Relaxed structures: P63/mmc Sc2O2S(0001) on R-3m NaScO2(10-14)

7 cells of Sc2O2S(0001) on 4 of NaScO2(10-14), with [1-100] along [1-210]; the film is strained by +4.9% and +3.3% in the plane and −2.7% along its normal. The learned potential PET-MAD placed the film on the substrate, for up to three pairs of terminations. DFT then relaxed up to 6 Å on each side of the interface, with the rest of the substrate held and the rest of the film rigid, and the same atoms of each slab alone.

The interface (32 Na, 106 O, 21 S and 74 Sc atoms), relaxed in r2SCAN+rVV10:
233
Lattice="-6.31 0 0 -3.155 -12.9512 0 0 0 48" pbc="T T F"
Na -7.887 -10.74 6.608
Na -4.732 -10.74 6.608
O -6.312 -8.898 6.645
O -3.157 -8.898 6.645
Na -4.732 -4.264 6.608
Na -1.577 -4.264 6.608
O -6.312 -2.422 6.645
O -3.157 -2.422 6.645
Sc -7.889 -7.601 6.838
Sc -4.734 -7.601 6.838
Sc -4.734 -1.126 6.838
Sc -1.579 -1.126 6.838
O -6.309 -12.6 6.866
O -3.154 -12.6 6.866
O -6.309 -6.125 6.866
O -3.154 -6.125 6.866
O -7.888 -7.41 8.864
O -4.733 -7.41 8.864
O -4.733 -0.934 8.864
O -1.578 -0.934 8.864
Sc -6.311 -12.428 8.958
Sc -3.156 -12.428 8.958
Na -6.311 -9.237 8.995
Na -3.156 -9.237 8.995
Sc -6.311 -5.953 8.958
Sc -3.156 -5.953 8.958
Na -6.311 -2.761 8.995
Na -3.156 -2.761 8.995
O -7.887 -11.035 9.116
O -4.732 -11.035 9.116
O -4.732 -4.559 9.116
O -1.577 -4.559 9.116
O -6.31 -12.354 11.1
O -3.155 -12.354 11.1
O -6.31 -5.878 11.1
O -3.155 -5.878 11.1
Sc -7.888 -10.924 11.229
Sc -4.732 -10.924 11.229
Na -7.888 -7.686 11.229
Na -4.732 -7.686 11.229
Sc -4.732 -4.448 11.229
Sc -1.577 -4.448 11.229
Na -4.732 -1.21 11.229
Na -1.577 -1.21 11.229
O -6.31 -9.494 11.357
O -3.155 -9.494 11.357
O -6.31 -3.018 11.357
O -3.155 -3.018 11.357
O -7.888 -10.816 13.359
O -4.732 -10.816 13.359
O -4.732 -4.341 13.359
O -1.577 -4.341 13.359
Na -6.31 -12.624 13.488
Na -3.155 -12.624 13.488
Sc -6.31 -9.386 13.488
Sc -3.155 -9.386 13.488
Na -6.31 -6.149 13.488
Na -3.155 -6.149 13.488
Sc -6.31 -2.911 13.488
Sc -3.155 -2.911 13.488
O -7.888 -7.956 13.616
O -4.732 -7.956 13.616
O -4.732 -1.481 13.616
O -1.577 -1.481 13.616
O -6.31 -9.279 15.618
O -3.155 -9.279 15.618
O -6.31 -2.804 15.618
O -3.155 -2.804 15.618
Na -7.888 -11.087 15.746
Na -4.732 -11.087 15.746
Sc -7.888 -7.849 15.746
Sc -4.732 -7.849 15.746
Na -4.732 -4.612 15.746
Na -1.577 -4.612 15.746
Sc -4.732 -1.374 15.746
Sc -1.577 -1.374 15.746
O -6.31 -12.895 15.875
O -3.155 -12.895 15.875
O -6.31 -6.419 15.875
O -3.155 -6.419 15.875
O -7.888 -7.742 17.877
O -4.732 -7.742 17.877
O -4.732 -1.266 17.877
O -1.577 -1.266 17.877
Sc -6.317 -12.792 17.999
Sc -3.164 -12.789 17.992
Na -6.323 -9.562 17.996
Na -3.163 -9.557 17.996
Sc -6.301 -6.316 18.008
Sc -3.147 -6.315 18.005
Na -6.302 -3.074 18.004
Na -3.14 -3.069 18.006
O -7.899 -11.374 18.116
O -4.745 -11.374 18.111
O -4.719 -4.891 18.138
O -1.563 -4.885 18.155
O -6.336 -12.7 20.12
O -3.166 -12.697 20.096
O -6.295 -6.192 20.14
O -3.125 -6.19 20.127
Sc -7.924 -11.254 20.239
Sc -4.756 -11.262 20.242
Na -4.73 -1.549 20.232
Na -7.898 -8.02 20.268
Na -4.751 -8.042 20.258
Sc -4.697 -4.775 20.267
Sc -1.549 -4.77 20.275
Na -1.546 -1.524 20.28
O -6.361 -9.852 20.361
O -3.169 -9.826 20.36
O -6.271 -3.352 20.445
O -3.11 -3.307 20.427
O -4.754 -11.196 22.29
O -4.639 -4.689 22.331
O -7.979 -11.197 22.356
O -1.555 -4.622 22.422
Na -6.275 -0.025 22.447
Na -6.373 -12.902 22.476
Sc -6.349 -9.778 22.493
Sc -3.234 -9.726 22.494
Na -6.262 -6.583 22.543
Na -3.172 -6.478 22.488
Sc -3.081 -3.202 22.543
O -4.789 -8.454 22.607
Sc -6.232 -3.35 22.569
O -7.938 -8.266 22.779
O -1.475 -1.72 22.791
O -4.706 -1.946 22.922
O -6.509 -10.267 24.471
O -3.067 -9.646 24.618
O -6.051 -3.952 24.622
O -2.84 -2.849 24.635
O -2.838 -6.071 24.693
O -6.025 -0.264 24.675
Sc -8.045 -7.93 24.846
O -6.011 -7.321 24.773
Sc -1.529 -1.111 24.868
Sc -8.24 -11.321 25.139
Sc -4.809 -2.11 25.054
Sc -5.039 -9.167 25.253
Sc -1.736 -4.436 25.256
Sc -4.869 -5.767 25.354
S -3.538 -0.241 26.379
S -0.598 -2.179 26.936
S -3.812 -11.297 27.017
S -7.042 -9.422 27.041
S -3.833 -7.634 27.007
S -3.826 -4.004 27.021
S -6.952 -5.778 27.101
Sc -8.06 -11.248 28.731
Sc -4.875 -9.478 28.717
Sc -8.01 -7.622 28.727
Sc -1.706 -3.94 28.73
Sc -4.857 -2.113 28.74
Sc -1.662 -0.195 28.663
Sc -4.857 -5.786 28.755
O -5.947 -11.377 29.172
O -2.766 -9.463 29.239
O -5.901 -7.623 29.236
O -2.755 -5.77 29.23
O -5.903 -3.89 29.236
O -2.772 -2.026 29.159
O -5.844 -0.241 29.158
O -8.028 -11.32 30.791
O -4.873 -9.47 30.791
O -8.028 -7.62 30.791
O -4.873 -5.769 30.791
O -1.718 -3.919 30.791
O -4.873 -2.069 30.791
O -1.718 -0.219 30.791
Sc -5.919 -11.319 31.282
Sc -2.764 -9.469 31.282
Sc -5.919 -7.619 31.282
Sc -2.764 -5.769 31.282
Sc -5.919 -3.919 31.282
Sc -2.764 -2.068 31.282
Sc -5.919 -0.218 31.282
S -3.82 -11.32 33.045
S -6.975 -9.47 33.045
S -3.82 -7.62 33.045
S -6.975 -5.769 33.045
S -3.82 -3.919 33.045
S -0.665 -2.069 33.045
S -3.82 -0.219 33.045
Sc -5.92 -11.322 34.808
Sc -2.765 -9.471 34.808
Sc -5.92 -7.621 34.808
Sc -2.765 -5.771 34.808
Sc -5.92 -3.921 34.808
Sc -2.765 -2.071 34.808
Sc -5.92 -0.221 34.808
O -8.028 -11.321 35.298
O -4.873 -9.471 35.298
O -8.028 -7.621 35.298
O -4.873 -5.77 35.298
O -1.718 -3.92 35.298
O -4.873 -2.07 35.298
O -1.718 -0.22 35.298
O -5.908 -11.321 36.885
O -2.753 -9.47 36.885
O -5.908 -7.62 36.885
O -2.753 -5.77 36.885
O -5.908 -3.92 36.885
O -2.753 -2.07 36.885
O -5.908 -0.22 36.885
Sc -8.017 -11.323 37.368
Sc -4.862 -9.472 37.368
Sc -8.017 -7.622 37.368
Sc -4.862 -5.772 37.368
Sc -1.707 -3.922 37.368
Sc -4.862 -2.072 37.368
Sc -1.707 -0.222 37.368
S -3.809 -11.324 39.126
S -6.964 -9.474 39.126
S -3.809 -7.623 39.126
S -6.964 -5.773 39.126
S -3.809 -3.923 39.126
S -0.654 -2.073 39.126
S -3.809 -0.223 39.126
Sc -8.02 -11.319 40.884
Sc -4.865 -9.468 40.884
Sc -8.02 -7.618 40.884
Sc -4.865 -5.768 40.884
Sc -1.71 -3.918 40.884
Sc -4.865 -2.068 40.884
Sc -1.71 -0.217 40.884
O -5.921 -11.319 41.408
O -2.766 -9.469 41.408
O -5.921 -7.619 41.408
O -2.766 -5.769 41.408
O -5.921 -3.918 41.408
O -2.766 -2.068 41.408
O -5.921 -0.218 41.408

The strained slab of P63/mmc Sc2O2S(0001) alone (42 O, 21 S and 42 Sc atoms), relaxed in r2SCAN+rVV10:
105
Lattice="-6.31 0 0 -3.155 -12.9512 0 0 0 30.24" pbc="T T F"
O -6.147 -10.55 6.636
O -6.141 -0.969 6.64
O -2.726 -9.173 6.843
O -2.723 -2.349 6.845
O -5.912 -7.44 6.883
O -2.737 -5.761 6.864
O -5.91 -4.083 6.884
Sc -7.894 -10.759 7.409
Sc -4.899 -9.227 7.355
Sc -8.005 -7.464 7.404
Sc -4.862 -5.761 7.444
Sc -1.693 -4.058 7.405
Sc -4.893 -2.294 7.357
Sc -1.578 -0.762 7.413
S -3.79 -11.34 8.989
S -3.788 -0.19 8.993
S -6.934 -9.343 9.227
S -3.789 -7.569 9.213
S -6.958 -5.764 9.223
S -3.788 -3.958 9.213
S -0.623 -2.185 9.228
Sc -8.019 -11.334 10.893
Sc -4.832 -9.466 10.916
Sc -8.009 -7.6 10.938
Sc -4.846 -5.765 10.936
Sc -1.699 -3.93 10.938
Sc -4.832 -2.064 10.917
Sc -1.709 -0.196 10.894
O -5.894 -11.326 11.38
O -2.753 -9.493 11.397
O -5.89 -7.618 11.422
O -2.737 -5.765 11.429
O -5.89 -3.911 11.422
O -2.752 -2.037 11.398
O -5.895 -0.203 11.38
O -8.018 -11.316 12.987
O -4.863 -9.465 12.987
O -8.018 -7.615 12.987
O -4.863 -5.765 12.987
O -1.708 -3.915 12.987
O -4.863 -2.065 12.987
O -1.708 -0.215 12.987
Sc -5.909 -11.315 13.477
Sc -2.754 -9.465 13.477
Sc -5.909 -7.615 13.477
Sc -2.754 -5.765 13.477
Sc -5.909 -3.914 13.477
Sc -2.754 -2.064 13.477
Sc -5.909 -0.214 13.477
S -3.809 -11.316 15.241
S -6.964 -9.466 15.241
S -3.809 -7.615 15.241
S -6.964 -5.765 15.241
S -3.809 -3.915 15.241
S -0.654 -2.065 15.241
S -3.809 -0.215 15.241
Sc -5.91 -11.317 17.004
Sc -2.755 -9.467 17.004
Sc -5.91 -7.617 17.004
Sc -2.755 -5.767 17.004
Sc -5.91 -3.917 17.004
Sc -2.755 -2.067 17.004
Sc -5.91 -0.216 17.004
O -8.017 -11.317 17.493
O -4.862 -9.466 17.493
O -8.017 -7.616 17.493
O -4.862 -5.766 17.493
O -1.707 -3.916 17.493
O -4.862 -2.066 17.493
O -1.707 -0.216 17.493
O -5.897 -11.316 19.081
O -2.742 -9.466 19.081
O -5.897 -7.616 19.081
O -2.742 -5.766 19.081
O -5.897 -3.916 19.081
O -2.742 -2.066 19.081
O -5.897 -0.215 19.081
Sc -8.006 -11.318 19.564
Sc -4.851 -9.468 19.564
Sc -8.006 -7.618 19.564
Sc -4.851 -5.768 19.564
Sc -1.696 -3.918 19.564
Sc -4.851 -2.068 19.564
Sc -1.696 -0.217 19.564
S -3.798 -11.32 21.322
S -6.953 -9.469 21.322
S -3.798 -7.619 21.322
S -6.953 -5.769 21.322
S -3.798 -3.919 21.322
S -0.643 -2.069 21.322
S -3.798 -0.219 21.322
Sc -8.009 -11.314 23.08
Sc -4.854 -9.464 23.08
Sc -8.009 -7.614 23.08
Sc -4.854 -5.764 23.08
Sc -1.699 -3.914 23.08
Sc -4.854 -2.063 23.08
Sc -1.699 -0.213 23.08
O -5.91 -11.315 23.603
O -2.755 -9.465 23.603
O -5.91 -7.615 23.603
O -2.755 -5.764 23.603
O -5.91 -3.914 23.603
O -2.755 -2.064 23.603
O -5.91 -0.214 23.603
